Relaxed structures from a DFT study of the Σ5 (430)/(100)[001] asymmetric tilt grain boundary in bcc W

They can include metastable forms and reference structures, such as a clean host or a free molecule. Learned potentials proposed many of the starting structures, and made any amorphous part.

One form of the boundary (W82), relaxed in r2SCAN:
82
Lattice="3.169 0 0.0005 0 15.8449 0.0005 -1.3384 7.6573 26.631" pbc="T T T"
W 1.584 7.922 0
W -0.004 10.139 0.296
W 1.574 12.357 0.599
W -0.014 14.583 0.916
W 1.579 0.957 1.291
W 0.011 3.171 1.621
W 1.606 5.383 1.933
W 0.019 7.593 2.224
W 1.591 9.811 2.512
W -0.005 12.042 2.801
W 1.531 14.288 3.099
W -0.025 16.495 3.53
W 1.594 2.824 3.844
W 0.044 5.072 4.151
W 1.653 7.284 4.477
W 0.003 9.472 4.722
W 1.666 11.696 4.998
W -0.158 14.028 5.221
W 1.489 16.131 5.909
W 0.037 2.502 6.055
W 1.598 4.704 6.317
W 0.431 7.009 6.819
W 0.995 10.12 7.083
W 1.121 13.166 7.191
W 2.63 14.972 8.42
W 2.251 18.114 8.434
W 2.502 5.447 8.628
W 2.457 8.553 8.628
W 2.592 11.674 8.678
W 0.913 16.515 10.036
W 0.889 3.822 10.116
W 0.879 6.992 10.19
W 0.935 10.131 10.238
W 0.968 13.362 10.167
W 2.529 14.953 11.662
W 2.481 18.101 11.684
W 2.487 5.401 11.769
W 2.49 8.557 11.802
W 2.516 11.756 11.755
W 0.917 3.829 13.316
W 0.909 10.151 13.349
W 0.925 13.352 13.282
W 0.925 16.526 13.261
W 0.91 6.977 13.37
W -0.655 14.946 14.829
W -0.646 5.402 14.947
W -0.682 11.748 14.876
W -0.652 18.102 14.862
W -0.694 8.55 14.969
W 0.899 13.372 16.393
W 0.956 16.511 16.441
W 0.867 10.141 16.464
W 0.946 19.681 16.515
W 0.922 6.988 16.595
W -0.757 11.829 17.953
W -0.622 14.95 18.003
W -0.667 18.056 18.003
W -0.416 5.389 18.197
W -0.795 8.531 18.211
W 0.714 10.337 19.44
W 0.839 13.383 19.548
W 1.404 16.494 19.812
W 0.237 18.799 20.314
W 1.797 21.001 20.576
W 0.346 7.372 20.722
W 1.992 9.475 21.41
W 0.169 11.807 21.634
W 1.832 14.031 21.909
W 0.181 16.219 22.154
W 1.791 18.431 22.48
W 0.24 20.679 22.787
W 1.86 7.008 23.101
W 0.304 9.215 23.532
W 1.84 11.461 23.83
W 0.244 13.692 24.119
W 1.815 15.91 24.407
W 0.229 18.12 24.698
W 1.824 20.332 25.01
W 0.256 22.546 25.34
W 1.849 8.92 25.715
W 0.261 11.146 26.032
W 1.838 13.364 26.335

One form of the boundary (W82), relaxed in r2SCAN:
82
Lattice="3.169 0 0.0036 0 15.8449 0.0118 0.8706 -2.5216 26.6578" pbc="T T T"
W 0.799 1.119 0.19
W 2.383 3.333 0.568
W 0.794 5.545 0.861
W 2.37 7.766 1.116
W 0.784 9.978 1.374
W 2.365 12.184 1.642
W 0.794 14.414 1.98
W 2.415 0.818 2.385
W 0.812 3.017 2.835
W 2.362 5.206 3.088
W 0.77 7.468 3.337
W 2.332 9.697 3.602
W 0.783 11.881 3.863
W 2.325 14.041 4.13
W 0.926 0.48 4.517
W 2.507 2.627 5.3
W 0.71 4.951 5.281
W 2.347 7.147 5.524
W 0.625 9.443 5.812
W 2.601 12.04 6.204
W 2.735 -0.588 6.419
W 1.441 4.213 7.634
W 1.209 1.159 7.684
W 1.159 7.594 7.794
W 1.185 13.701 7.862
W 1.269 10.619 7.98
W 2.863 2.705 9.244
W 2.845 5.88 9.256
W 2.809 -0.461 9.395
W 2.839 9.036 9.465
W 2.807 12.207 9.487
W 1.24 1.142 10.882
W 1.267 4.312 10.857
W 1.246 7.442 10.98
W 1.232 13.805 10.99
W 1.242 10.619 11.071
W 2.836 2.727 12.443
W 2.825 -0.453 12.527
W 2.836 5.878 12.495
W 2.822 9.031 12.607
W 2.818 12.209 12.617
W 1.252 1.135 14.041
W 1.248 4.312 14.052
W 1.245 13.797 14.132
W 1.234 7.465 14.164
W 1.234 10.616 14.215
W 2.829 2.724 15.587
W 2.838 -0.462 15.668
W 2.824 5.901 15.678
W 2.804 9.031 15.802
W 2.83 12.201 15.776
W 1.263 1.136 17.172
W 1.231 4.307 17.194
W 1.261 13.805 17.263
W 1.225 7.464 17.403
W 1.207 10.638 17.414
W 2.801 2.724 18.679
W 2.885 -0.358 18.797
W 2.912 5.749 18.864
W 2.629 9.13 19.025
W 2.862 12.184 18.974
W 1.335 -1.913 20.228
W 1.469 1.303 20.455
W 3.445 3.9 20.846
W 1.724 6.197 21.134
W 3.36 8.392 21.378
W 1.563 10.716 21.358
W 3.144 12.864 22.141
W 1.745 -0.698 22.529
W 3.287 1.462 22.795
W 1.738 3.647 23.057
W 3.3 5.875 23.321
W 1.709 8.137 23.571
W 3.258 10.326 23.823
W 1.655 12.525 24.274
W 3.276 -1.071 24.679
W 1.705 1.16 25.017
W 3.286 3.365 25.285
W 1.7 5.577 25.543
W 3.276 7.798 25.797
W 1.687 10.01 26.091
W 3.271 12.224 26.468

One form of the boundary (W86), relaxed in r2SCAN:
86
Lattice="3.169 0 0.0001 0 15.8449 0.0048 1.3501 3.8286 27.8953" pbc="T T T"
W 0 0 0
W 1.572 2.205 0.321
W 3.148 4.422 0.649
W 1.576 6.648 0.954
W 3.182 8.878 1.254
W 1.605 11.111 1.557
W 3.186 13.325 1.909
W 1.58 15.529 2.235
W 3.144 1.889 2.555
W 1.559 4.099 2.861
W 3.156 6.324 3.16
W 1.587 8.562 3.45
W 3.229 10.81 3.741
W 1.617 13.015 4.155
W 3.165 15.184 4.464
W 1.541 1.582 4.771
W 3.095 3.792 5.104
W 1.576 5.981 5.362
W 3.082 8.208 5.648
W 1.75 10.551 5.863
W 3.273 12.653 6.543
W 1.55 14.868 6.677
W 3.159 1.222 6.933
W 1.148 3.532 7.449
W 0.604 6.641 7.729
W 0.481 9.675 7.832
W 2.144 11.468 9.068
W 2.508 14.59 9.052
W 2.249 1.959 9.244
W 2.302 5.07 9.262
W 2.177 8.185 9.332
W 0.685 13.008 10.662
W 0.701 16.167 10.714
W 0.707 3.504 10.815
W 0.63 9.856 10.821
W 0.657 6.643 10.89
W 2.24 11.443 12.306
W 2.287 14.601 12.29
W 2.274 1.913 12.37
W 2.258 5.074 12.438
W 2.246 8.256 12.425
W 0.676 9.841 13.947
W 0.686 13.019 13.868
W 0.678 16.185 13.907
W 3.842 3.497 13.987
W 3.834 6.663 14.026
W 2.274 11.426 15.469
W 2.262 14.608 15.456
W 2.246 17.769 15.524
W 2.233 5.081 15.604
W 2.281 8.239 15.588
W 3.863 13.039 17.004
W 3.89 9.826 17.073
W 3.813 16.178 17.079
W 3.82 3.515 17.18
W 3.835 6.674 17.232
W 2.344 11.497 18.563
W 2.218 14.612 18.632
W 2.271 17.724 18.65
W 2.012 5.092 18.842
W 2.377 8.214 18.826
W 4.039 10.007 20.062
W 3.916 13.041 20.165
W 3.373 16.15 20.445
W 1.362 18.46 20.962
W 2.971 4.814 21.217
W 1.247 7.029 21.351
W 2.771 9.131 22.031
W 1.438 11.474 22.246
W 2.945 13.701 22.532
W 1.425 15.89 22.79
W 2.98 18.1 23.123
W 1.356 4.498 23.43
W 2.903 6.667 23.739
W 1.292 8.872 24.153
W 2.933 11.121 24.444
W 1.365 13.358 24.734
W 2.962 15.583 25.033
W 1.376 17.794 25.339
W 2.94 4.153 25.659
W 1.334 6.357 25.985
W 2.915 8.571 26.337
W 1.338 10.805 26.641
W 2.944 13.034 26.94
W 1.372 15.26 27.245
W 2.948 17.477 27.573

One form of the boundary (W162), relaxed in r2SCAN:
162
Lattice="6.338 0 -0.0006 3.169 15.8449 0.0041 1.4749 8.0587 26.4003" pbc="T T T"
W 1.584 7.922 0
W 4.753 7.922 0
W 3.173 10.149 0.313
W 6.341 10.15 0.316
W 4.756 12.37 0.62
W 7.925 12.371 0.628
W 3.164 14.583 0.94
W 6.336 14.583 0.941
W 4.747 0.944 1.281
W 1.575 0.951 1.28
W 3.17 3.165 1.592
W 6.339 3.161 1.599
W 1.592 5.375 1.907
W 4.761 5.377 1.907
W 3.176 7.59 2.2
W 6.344 7.595 2.201
W 4.753 9.827 2.516
W 7.924 9.826 2.516
W 3.188 12.045 2.844
W 6.345 12.055 2.842
W 4.7 14.289 3.132
W 7.928 14.276 3.178
W 6.323 16.496 3.5
W 9.483 16.475 3.532
W 1.579 2.829 3.82
W 4.749 2.83 3.813
W 3.181 5.07 4.119
W 6.348 5.076 4.12
W 1.62 7.281 4.428
W 4.79 7.285 4.436
W 3.124 9.46 4.678
W 6.294 9.474 4.698
W 8.062 11.734 5.042
W 4.864 11.736 5.073
W 6.161 14.065 5.203
W 3.17 13.959 5.464
W 7.855 16.127 5.828
W 4.651 16.181 5.857
W 3.183 2.496 6.016
W 6.339 2.526 6.029
W 1.531 4.749 6.287
W 4.697 4.738 6.29
W 3.533 7.103 6.768
W 6.706 7.114 6.768
W 3.928 10.266 7.04
W 7.08 10.31 7.039
W 7.346 13.362 7.174
W 5.618 15.106 8.246
W 8.89 15.184 8.278
W 2.107 2.553 8.355
W 8.431 18.344 8.373
W 2.28 8.724 8.516
W 5.454 8.727 8.515
W 2.46 11.879 8.535
W 5.492 11.932 8.481
W 2.325 5.631 8.573
W 5.496 5.632 8.571
W 3.918 16.731 9.922
W 7.064 16.695 9.894
W 3.884 4.026 10.04
W 7.052 4.033 10.045
W 7.115 13.544 10.036
W 3.972 13.573 9.971
W 3.877 7.202 10.107
W 7.044 7.207 10.104
W 3.92 10.347 10.114
W 7.076 10.362 10.098
W 5.516 15.144 11.535
W 8.685 15.143 11.524
W 5.501 11.961 11.624
W 8.668 11.962 11.625
W 5.472 18.287 11.575
W 8.641 18.287 11.575
W 2.311 5.615 11.677
W 5.481 5.612 11.68
W 2.311 8.778 11.689
W 5.479 8.776 11.689
W 3.916 13.549 13.149
W 3.916 16.714 13.132
W 7.085 16.708 13.125
W 3.905 4.033 13.199
W 7.074 4.033 13.199
W 3.895 10.365 13.238
W 7.064 10.362 13.25
W 7.085 13.546 13.16
W 3.895 7.203 13.273
W 7.064 7.197 13.266
W 5.5 15.135 14.71
W 8.669 15.133 14.709
W 5.498 18.299 14.719
W 8.669 18.296 14.721
W 2.339 5.624 14.823
W 5.508 5.624 14.823
W 8.65 11.949 14.773
W 5.478 11.95 14.774
W 2.294 8.768 14.874
W 5.463 8.767 14.864
W 3.903 13.549 16.3
W 7.059 13.564 16.284
W 3.936 16.704 16.294
W 7.102 16.709 16.291
W 7.008 10.338 16.427
W 3.864 10.367 16.362
W 3.927 19.878 16.353
W 7.095 19.885 16.358
W 3.915 7.216 16.504
W 7.062 7.179 16.476
W 5.483 18.279 17.827
W 8.655 18.28 17.825
W 5.487 11.979 17.917
W 8.52 12.032 17.863
W 5.526 15.184 17.883
W 8.699 15.187 17.882
W 5.703 5.513 18.039
W 2.549 5.567 18.025
W 2.089 8.727 18.121
W 5.361 8.805 18.152
W 3.634 10.549 19.225
W 3.899 13.601 19.359
W 7.052 13.645 19.359
W 4.273 16.796 19.631
W 7.446 16.808 19.63
W 6.282 19.173 20.109
W 9.448 19.162 20.111
W 4.641 21.385 20.369
W 7.797 21.415 20.382
W 6.328 7.73 20.541
W 3.124 7.784 20.57
W 7.81 9.951 20.934
W 4.818 9.846 21.195
W 6.115 12.175 21.325
W 2.918 12.177 21.357
W 4.685 14.436 21.7
W 7.855 14.451 21.72
W 6.189 16.626 21.962
W 9.36 16.63 21.97
W 4.632 18.835 22.278
W 7.798 18.841 22.279
W 6.23 21.081 22.585
W 9.4 21.082 22.578
W 1.496 7.436 22.866
W 4.656 7.415 22.898
W 3.051 9.635 23.22
W 6.279 9.622 23.266
W 4.634 11.856 23.556
W 7.791 11.866 23.555
W 3.056 14.084 23.882
W 6.227 14.084 23.882
W 4.636 16.316 24.197
W 7.803 16.321 24.199
W 6.218 18.534 24.491
W 9.387 18.536 24.491
W 4.64 20.75 24.799
W 7.81 20.746 24.806
W 6.232 22.967 25.117
W 9.404 22.96 25.118
W 4.644 9.328 25.458
W 7.815 9.328 25.458
W 3.054 11.54 25.77
W 6.224 11.541 25.778
W 4.639 13.761 26.082
W 7.806 13.762 26.085

One form of the boundary (W78), relaxed in r2SCAN:
78
Lattice="3.169 0 -0.0019 0 15.8449 0.0003 -1.4637 -1.149 25.428" pbc="T T T"
W 0.808 9.03 0.184
W 2.407 11.242 0.543
W 0.813 13.461 0.836
W 2.378 15.684 1.115
W 0.78 2.059 1.367
W 2.346 4.301 1.657
W 0.784 6.511 2.043
W 2.381 8.685 2.403
W 0.822 10.925 2.745
W 2.431 13.156 3.085
W 0.772 15.363 3.322
W 2.448 1.744 3.604
W 0.706 3.998 3.787
W 2.321 6.153 4.306
W 0.817 8.342 4.657
W 2.354 10.553 4.896
W 1.205 12.866 5.422
W 1.769 0.195 5.68
W 1.989 3.364 5.878
W 0.624 5.651 6.531
W 2.748 8.058 6.972
W 0.05 11.296 7.222
W 0.033 14.437 7.196
W 0.206 1.726 7.257
W 1.707 3.463 8.727
W 1.57 9.695 8.736
W 1.681 0.192 8.808
W 1.613 6.574 8.782
W 1.608 12.879 8.758
W 0.093 1.819 10.343
W 0.088 4.979 10.316
W 0.003 8.148 10.326
W 0.02 11.292 10.353
W 0.054 14.46 10.365
W 1.649 0.229 11.921
W 1.668 3.403 11.913
W 1.638 6.559 11.937
W 1.609 9.72 11.928
W 1.617 12.883 11.926
W 0.073 1.814 13.502
W 0.081 4.977 13.499
W 0.053 8.137 13.49
W 0.022 11.293 13.514
W 0.041 14.468 13.506
W 1.636 0.237 15.062
W 1.67 3.405 15.074
W 1.687 6.549 15.101
W 1.602 9.718 15.111
W 1.597 12.877 15.084
W 0.078 8.123 16.645
W 0.009 14.504 16.619
W 0.082 1.818 16.669
W 0.121 5.001 16.692
W -0.017 11.233 16.7
W 1.657 0.26 18.232
W 1.64 3.401 18.205
W 1.484 12.97 18.17
W -1.058 6.639 18.455
W 1.067 9.045 18.896
W -0.299 11.333 19.549
W -0.079 14.502 19.747
W 0.485 1.83 20.005
W -0.664 4.144 20.532
W 0.873 6.355 20.77
W -0.631 8.544 21.121
W 0.984 10.698 21.64
W -0.758 12.952 21.823
W 0.919 -0.667 22.105
W -0.741 1.54 22.343
W 0.868 3.772 22.682
W -0.691 6.012 23.024
W 0.906 8.186 23.384
W -0.656 10.396 23.77
W 0.91 12.638 24.06
W -0.688 -0.987 24.312
W 0.877 1.236 24.591
W -0.717 3.454 24.884
W 0.882 5.666 25.243
